Computed properties of Rb6OSe2 (P-3m1)

The starting structure is a guess, made by putting other elements into another crystal's structure, and relaxing or resizing it with learned potentials.

VASP relaxed the cell in HSE06, with PBE PAW potentials (O, Se, Rb_sv), a 520 eV cutoff, Gaussian smearing of 0.02 eV, 25% exact exchange screened at 0.2 1/Å, and energies, forces and stresses corrected to twice the k-points along each axis by r2SCAN's change. A copy was also relaxed with r2SCAN (VASP) and the machine-learned potential MACE-MPA-0.

Computing times, on virtual CPUs of a shared Intel Xeon server
Method | k-points | One run
HSE06 (VASP) | 3×3×3 | 8 min on 16 CPUs
r2SCAN (VASP) | 4×4×4 | 6.3 min on 1 CPU
MS2 (VASP) | 4×4×4 | 8 min on 1 CPU
MVS (VASP) | 4×4×4 | 4.2 min on 1 CPU
r2SCAN0 (VASP) | 2×2×2 | 4.7 min on 2 CPUs
MACE-MPA-0 | n/a | under 1 s on 1 CPU
One run is the wall time to compute the 9-atom cell from scratch, at fixed geometry with those k-points, plus any analysis of its bands, orbitals and charges, which differs between methods. Semilocal runs correct the energies, forces and stresses of HSE06 (VASP) for a coarse k-mesh, and a single run's time leaves them out.

A machine-learned potential finds that this structure, once disturbed, distorts and gains at least 9 meV per atom. The HSE06 k-mesh is coarse, which can put its gap about 0.05 eV off.

{"space_group": "P-3m1 (No. 164)", "abc_angstrom": [7.726, 7.726, 5.853], "angles": [90, 90, 120], "sites": [["O", "1a", 0, 0, 0], ["Se", "2d", 0.3333, 0.6667, 0.2547], ["Rb", "6i", 0.3511, 0.1755, 0.2307]]}

At 0 K, MACE-MPA-0 finds it unstable, with imaginary vibration at the zone centre (down to 34i cm⁻¹).

Method | Band gap (eV) | Formation energy (eV/atom) | Volume per atom (Å³) | Bulk modulus (GPa)
HSE06 | 2.55 | −1.053 | 33.62 | n/a
r2SCAN | 1.94 | −1.208 | 33.11 | n/a
MACE-MPA-0 | n/a | −1.019 | 34.29 | 14

In HSE06 the gap is direct; the valence edge is mainly O p and Se p; the conduction edge is mainly Rb s and Se s. r2SCAN0 typically makes a semiconductor's gap 0.7 eV too wide. The hybrid r2SCAN0 in the program VASP disagrees on the band gap, giving 3.49 eV. LDA in the program GPAW disagrees on the band gap, giving 1.26 eV.